Relaxed surfaces of Tl2HgSiSe4 (I-42m)

Miller indices refer to the conventional cell with roughly a = 8.2 Å, c = 6.9 Å. A slab's termination, or an adsorbate's site, needn't be the most stable one. Unless it was free, the lattice is the bulk crystal's, which may come from another functional.

A (110) slab (3 Hg, 12 Se, 3 Si and 6 Tl atoms), relaxed in r2SCAN+rVV10:
24
Lattice="6.5667 0 0 -3.1035 5.7871 0 0 0 31.3044" pbc="T T F"
Tl -0.454 4.334 7.662
Se 0.476 1.169 8.06
Hg 2.339 2.203 9.536
Si 6.335 0.135 9.997
Se 4.235 3.816 10.025
Se 1.001 5.589 10.076
Se 0.657 1.326 11.716
Tl -0.704 4.439 12.818
Tl 4.215 1.494 12.91
Se 2.406 4.116 13.812
Hg 6.554 0.011 15.652
Se 2.56 0.8 15.652
Se -0.59 2.671 15.652
Si 1.694 2.934 15.652
Se 2.406 4.116 17.493
Tl 4.215 1.494 18.394
Tl -0.704 4.439 18.486
Se 0.657 1.326 19.588
Se 1.001 5.589 21.228
Si 6.335 0.135 21.308
Se 4.235 3.816 21.28
Hg 2.339 2.203 21.768
Se 0.476 1.169 23.244
Tl -0.454 4.334 23.642

A (110) slab (3 Hg, 12 Se, 3 Si and 6 Tl atoms), relaxed in r2SCAN+rVV10 with the first 11 atoms held:
24
Lattice="6.5667 0 0 -3.1035 5.7871 0 0 0 30.3212" pbc="T T F"
Se 0.713 1.192 11.852
Tl 4.149 1.447 12.835
Tl -0.686 4.34 12.835
Se 2.445 4.086 13.818
Hg 0 0 15.652
Se 2.592 0.759 15.652
Se -0.556 2.643 15.652
Si 1.732 2.894 15.652
Se 2.445 4.086 17.486
Tl 4.149 1.447 18.47
Tl -0.686 4.34 18.47
Tl 4.446 2.03 7.376
Tl -0.312 4.877 7.376
Se 0.843 1.408 8.095
Si 0.119 0.199 9.851
Se 4.434 3.836 9.861
Se 1.285 5.721 9.861
Hg 1.942 3.245 10.86
Se 0.695 1.161 19.204
Si 3.439 5.746 21.006
Se 4.273 3.609 21.125
Se 1.161 5.472 21.125
Hg 1.73 2.891 21.63
Se 0.619 1.034 22.902

A (110) slab (3 Hg, 12 Se, 3 Si and 6 Tl atoms), relaxed in r2SCAN+rVV10 with the first 11 atoms held:
24
Lattice="6.5667 0 0 -3.1035 5.7871 0 0 0 30.3212" pbc="T T F"
Se 0.713 1.192 11.852
Tl 4.149 1.447 12.835
Tl -0.686 4.34 12.835
Se 2.445 4.086 13.818
Hg 0 0 15.652
Se 2.592 0.759 15.652
Se -0.556 2.643 15.652
Si 1.732 2.894 15.652
Se 2.445 4.086 17.486
Tl 4.149 1.447 18.47
Tl -0.686 4.34 18.47
Tl 3.875 1.996 7.515
Tl -0.073 4.358 7.515
Se 0.839 1.402 8.005
Se 4.423 0.02 9.815
Si 0.158 0.265 9.819
Se -2.073 3.908 9.815
Hg 1.984 3.315 10.934
Se 0.694 1.16 19.2
Si 3.435 5.74 20.996
Se 4.267 3.6 21.103
Se 1.156 5.462 21.103
Hg 1.726 2.884 21.621
Se 0.613 1.025 22.897

A (100) slab (3 Hg, 12 Se, 3 Si and 6 Tl atoms), relaxed in r2SCAN+rVV10:
24
Lattice="6.7442 0 0 0 7.9688 0 0 0 24.9627" pbc="T T F"
Se 2.063 1.34 7.265
Se 4.681 6.629 7.265
Hg 0 0 7.914
Si 3.372 0 8.607
Tl 0 3.984 8.625
Tl 3.372 3.984 8.79
Se 4.821 1.281 9.827
Se 1.923 6.688 9.827
Se 1.377 2.695 11.169
Se 5.368 5.274 11.169
Tl 0 0 12.481
Tl 3.372 0 12.481
Si 0 3.984 12.481
Hg 3.372 3.984 12.481
Se 5.368 2.695 13.793
Se 1.377 5.274 13.793
Se 1.923 1.281 15.136
Se 4.821 6.688 15.136
Tl 3.372 3.984 16.172
Tl 0 3.984 16.338
Si 3.372 0 16.356
Hg 0 0 17.048
Se 4.681 1.34 17.697
Se 2.063 6.629 17.697

A (310) slab (5 Hg, 20 Se, 5 Si and 10 Tl atoms), relaxed in r2SCAN+rVV10 with the first 14 atoms held:
40
Lattice="6.7442 0 0 -3.3721 12.5998 0 0 0 27.7609" pbc="T T F"
Se 1.389 1.641 12.181
Se 1.983 5.86 12.24
Tl 0 8.82 12.62
Tl 3.372 8.82 12.62
Se 1.983 11.779 13.001
Se 4.762 3.399 13.06
Hg 0 5.04 13.88
Si 3.372 5.04 13.88
Se 4.762 6.68 14.701
Se -1.389 10.9 14.76
Tl 0 1.26 15.14
Tl 3.372 1.26 15.14
Se 1.983 4.22 15.521
Se 1.389 8.439 15.58
Se -1.442 8.572 7.077
Se 1.17 6.084 7.748
Tl 3.231 10.651 7.69
Tl -0.109 11.52 8.195
Si -0.11 7.779 8.661
Hg 3.23 6.688 9.011
Se 5.392 0.944 9.598
Se 1.32 9.25 9.653
Tl 0.122 4.065 10.202
Tl 3.426 3.193 10.364
Se -1.423 6.856 10.373
Se -2.148 11.001 10.5
Si 6.608 0.112 11.27
Hg -0.405 12.115 12.263
Si 0.042 10.046 16.32
Se 5.326 3.283 17.053
Se 1.314 11.782 17.179
Hg 3.424 10.466 17.354
Tl -0.044 6.228 17.452
Tl 3.435 5.563 18.004
Se -1.27 9.247 18.026
Se 1.237 0.897 18.061
Si -0.078 2.686 18.816
Hg 3.319 1.632 19.245
Se 1.31 4.24 19.632
Se 5.352 2.089 20.572
